Relaxed structures from a DFT study of CF3 adsorbed on Ir(111)

They can include metastable forms and reference structures, such as a clean host or a free molecule. Learned potentials proposed many of the starting structures, and made any amorphous part.

A slab (CF3Ir96), relaxed in rev-vdW-DF2 with the first 64 atoms held:
100
Lattice="10.9144 0 0 -5.4572 9.4522 0 0 0 27.5" pbc="T T F"
Ir 1.364 0.788 6
Ir 4.093 0.788 6
Ir 6.822 0.788 6
Ir 9.55 0.788 6
Ir 0 3.151 6
Ir 2.729 3.151 6
Ir 5.457 3.151 6
Ir 8.186 3.151 6
Ir -1.364 5.514 6
Ir 1.364 5.514 6
Ir 4.093 5.514 6
Ir 6.822 5.514 6
Ir -2.729 7.877 6
Ir 0 7.877 6
Ir 2.729 7.877 6
Ir 5.457 7.877 6
Ir 0 0 8.228
Ir 2.729 0 8.228
Ir 5.457 0 8.228
Ir 8.186 0 8.228
Ir -1.364 2.363 8.228
Ir 1.364 2.363 8.228
Ir 4.093 2.363 8.228
Ir 6.822 2.363 8.228
Ir -2.729 4.726 8.228
Ir 0 4.726 8.228
Ir 2.729 4.726 8.228
Ir 5.457 4.726 8.228
Ir -4.093 7.089 8.228
Ir -1.364 7.089 8.228
Ir 1.364 7.089 8.228
Ir 4.093 7.089 8.228
Ir 0 1.575 10.456
Ir 2.729 1.575 10.456
Ir 5.457 1.575 10.456
Ir 8.186 1.575 10.456
Ir -1.364 3.938 10.456
Ir 1.364 3.938 10.456
Ir 4.093 3.938 10.456
Ir 6.822 3.938 10.456
Ir -2.729 6.301 10.456
Ir 0 6.301 10.456
Ir 2.729 6.301 10.456
Ir 5.457 6.301 10.456
Ir -4.093 8.665 10.456
Ir -1.364 8.665 10.456
Ir 1.364 8.665 10.456
Ir 4.093 8.665 10.456
Ir 1.364 0.788 12.684
Ir 4.093 0.788 12.684
Ir 6.822 0.788 12.684
Ir 9.55 0.788 12.684
Ir 0 3.151 12.684
Ir 2.729 3.151 12.684
Ir 5.457 3.151 12.684
Ir 8.186 3.151 12.684
Ir -1.364 5.514 12.684
Ir 1.364 5.514 12.684
Ir 4.093 5.514 12.684
Ir 6.822 5.514 12.684
Ir -2.729 7.877 12.684
Ir 0 7.877 12.684
Ir 2.729 7.877 12.684
Ir 5.457 7.877 12.684
Ir -1.361 2.361 14.899
Ir 1.369 2.36 14.898
Ir 4.101 2.367 14.902
Ir 6.824 2.366 14.903
Ir 0.004 4.724 14.899
Ir 2.739 4.726 14.899
Ir 5.462 4.738 14.914
Ir 8.184 4.727 14.898
Ir -1.366 7.086 14.903
Ir 1.373 7.087 14.905
Ir 4.107 7.081 14.913
Ir 6.814 7.079 14.914
Ir -5.453 9.443 14.899
Ir -2.728 9.443 14.902
Ir 2.735 9.445 14.905
Ir 0.003 9.45 14.897
Ir 0.013 1.571 17.08
Ir 2.741 1.568 17.085
Ir 5.469 1.567 17.08
Ir 8.199 1.568 17.082
Ir -1.352 3.931 17.082
Ir 1.374 3.929 17.08
Ir 4.094 3.922 17.075
Ir 6.843 3.919 17.076
Ir -2.701 6.292 17.077
Ir 0.013 6.294 17.082
Ir 2.727 6.291 17.077
Ir -4.079 8.671 17.075
Ir -1.351 8.658 17.08
Ir 1.373 8.659 17.082
Ir 4.101 8.671 17.077
Ir 5.469 6.294 17.24
C 5.474 6.288 19.318
F 5.496 5.028 19.855
F 4.374 6.896 19.862
F 6.553 6.934 19.859

A slab (CF3Ir96), relaxed in rev-vdW-DF2 with the first 64 atoms held:
100
Lattice="10.9144 0 0 -5.4572 9.4522 0 0 0 27.5" pbc="T T F"
Ir 1.364 0.788 6
Ir 4.093 0.788 6
Ir 6.822 0.788 6
Ir 9.55 0.788 6
Ir 0 3.151 6
Ir 2.729 3.151 6
Ir 5.457 3.151 6
Ir 8.186 3.151 6
Ir -1.364 5.514 6
Ir 1.364 5.514 6
Ir 4.093 5.514 6
Ir 6.822 5.514 6
Ir -2.729 7.877 6
Ir 0 7.877 6
Ir 2.729 7.877 6
Ir 5.457 7.877 6
Ir 0 0 8.228
Ir 2.729 0 8.228
Ir 5.457 0 8.228
Ir 8.186 0 8.228
Ir -1.364 2.363 8.228
Ir 1.364 2.363 8.228
Ir 4.093 2.363 8.228
Ir 6.822 2.363 8.228
Ir -2.729 4.726 8.228
Ir 0 4.726 8.228
Ir 2.729 4.726 8.228
Ir 5.457 4.726 8.228
Ir -4.093 7.089 8.228
Ir -1.364 7.089 8.228
Ir 1.364 7.089 8.228
Ir 4.093 7.089 8.228
Ir 0 1.575 10.456
Ir 2.729 1.575 10.456
Ir 5.457 1.575 10.456
Ir 8.186 1.575 10.456
Ir -1.364 3.938 10.456
Ir 1.364 3.938 10.456
Ir 4.093 3.938 10.456
Ir 6.822 3.938 10.456
Ir -2.729 6.301 10.456
Ir 0 6.301 10.456
Ir 2.729 6.301 10.456
Ir 5.457 6.301 10.456
Ir -4.093 8.665 10.456
Ir -1.364 8.665 10.456
Ir 1.364 8.665 10.456
Ir 4.093 8.665 10.456
Ir 1.364 0.788 12.684
Ir 4.093 0.788 12.684
Ir 6.822 0.788 12.684
Ir 9.55 0.788 12.684
Ir 0 3.151 12.684
Ir 2.729 3.151 12.684
Ir 5.457 3.151 12.684
Ir 8.186 3.151 12.684
Ir -1.364 5.514 12.684
Ir 1.364 5.514 12.684
Ir 4.093 5.514 12.684
Ir 6.822 5.514 12.684
Ir -2.729 7.877 12.684
Ir 0 7.877 12.684
Ir 2.729 7.877 12.684
Ir 5.457 7.877 12.684
Ir -1.357 2.368 14.903
Ir 1.366 2.366 14.902
Ir 4.096 2.361 14.899
Ir 6.826 2.36 14.898
Ir -2.718 4.726 14.898
Ir 0.006 4.738 14.913
Ir 2.727 4.727 14.897
Ir 5.461 4.724 14.899
Ir -4.084 7.088 14.903
Ir -1.35 7.08 14.913
Ir 1.356 7.079 14.914
Ir 4.09 7.085 14.905
Ir -2.722 9.446 14.906
Ir 0.004 9.443 14.898
Ir 2.73 9.443 14.901
Ir -5.454 9.45 14.897
Ir 0.012 1.567 17.081
Ir 2.74 1.57 17.082
Ir 5.47 1.571 17.079
Ir 8.197 1.567 17.085
Ir -1.362 3.922 17.075
Ir 1.385 3.92 17.077
Ir 4.105 3.932 17.081
Ir 6.832 3.929 17.08
Ir -2.73 6.292 17.077
Ir 2.756 6.294 17.076
Ir 5.472 6.294 17.082
Ir -4.085 8.66 17.082
Ir -1.358 8.671 17.076
Ir 1.379 8.671 17.076
Ir 4.106 8.658 17.081
Ir 0.011 6.295 17.239
C 0.02 6.29 19.316
F -0.647 5.223 19.856
F 1.279 6.244 19.853
F -0.569 7.402 19.859

A slab (CF3Ir96), relaxed in rev-vdW-DF2 with the first 64 atoms held:
100
Lattice="10.9144 0 0 -5.4572 9.4522 0 0 0 27.5" pbc="T T F"
Ir 1.364 0.788 6
Ir 4.093 0.788 6
Ir 6.822 0.788 6
Ir 9.55 0.788 6
Ir 0 3.151 6
Ir 2.729 3.151 6
Ir 5.457 3.151 6
Ir 8.186 3.151 6
Ir -1.364 5.514 6
Ir 1.364 5.514 6
Ir 4.093 5.514 6
Ir 6.822 5.514 6
Ir -2.729 7.877 6
Ir 0 7.877 6
Ir 2.729 7.877 6
Ir 5.457 7.877 6
Ir 0 0 8.228
Ir 2.729 0 8.228
Ir 5.457 0 8.228
Ir 8.186 0 8.228
Ir -1.364 2.363 8.228
Ir 1.364 2.363 8.228
Ir 4.093 2.363 8.228
Ir 6.822 2.363 8.228
Ir -2.729 4.726 8.228
Ir 0 4.726 8.228
Ir 2.729 4.726 8.228
Ir 5.457 4.726 8.228
Ir -4.093 7.089 8.228
Ir -1.364 7.089 8.228
Ir 1.364 7.089 8.228
Ir 4.093 7.089 8.228
Ir 0 1.575 10.456
Ir 2.729 1.575 10.456
Ir 5.457 1.575 10.456
Ir 8.186 1.575 10.456
Ir -1.364 3.938 10.456
Ir 1.364 3.938 10.456
Ir 4.093 3.938 10.456
Ir 6.822 3.938 10.456
Ir -2.729 6.301 10.456
Ir 0 6.301 10.456
Ir 2.729 6.301 10.456
Ir 5.457 6.301 10.456
Ir -4.093 8.665 10.456
Ir -1.364 8.665 10.456
Ir 1.364 8.665 10.456
Ir 4.093 8.665 10.456
Ir 1.364 0.788 12.684
Ir 4.093 0.788 12.684
Ir 6.822 0.788 12.684
Ir 9.55 0.788 12.684
Ir 0 3.151 12.684
Ir 2.729 3.151 12.684
Ir 5.457 3.151 12.684
Ir 8.186 3.151 12.684
Ir -1.364 5.514 12.684
Ir 1.364 5.514 12.684
Ir 4.093 5.514 12.684
Ir 6.822 5.514 12.684
Ir -2.729 7.877 12.684
Ir 0 7.877 12.684
Ir 2.729 7.877 12.684
Ir 5.457 7.877 12.684
Ir -1.356 2.366 14.901
Ir 1.367 2.367 14.905
Ir 4.097 2.36 14.9
Ir 6.827 2.36 14.898
Ir -2.718 4.726 14.898
Ir 0.005 4.738 14.914
Ir 2.727 4.727 14.898
Ir 5.461 4.724 14.899
Ir -4.083 7.086 14.906
Ir -1.349 7.081 14.913
Ir 1.357 7.078 14.914
Ir 4.091 7.086 14.903
Ir -5.453 9.45 14.898
Ir -2.723 9.445 14.904
Ir 0.005 9.443 14.898
Ir 2.729 9.443 14.903
Ir 0.013 1.567 17.081
Ir 2.743 1.566 17.082
Ir 5.471 1.571 17.08
Ir 8.2 1.57 17.085
Ir -1.362 3.922 17.076
Ir 1.385 3.918 17.077
Ir 4.106 3.931 17.081
Ir 6.832 3.929 17.08
Ir -2.73 6.292 17.077
Ir 2.756 6.293 17.077
Ir 5.468 6.294 17.082
Ir -4.084 8.659 17.083
Ir -1.356 8.67 17.078
Ir 1.381 8.67 17.076
Ir 4.107 8.658 17.081
Ir 0.012 6.294 17.241
C 0.022 6.29 19.317
F 0.7 5.227 19.855
F -1.233 6.235 19.863
F 0.607 7.405 19.857
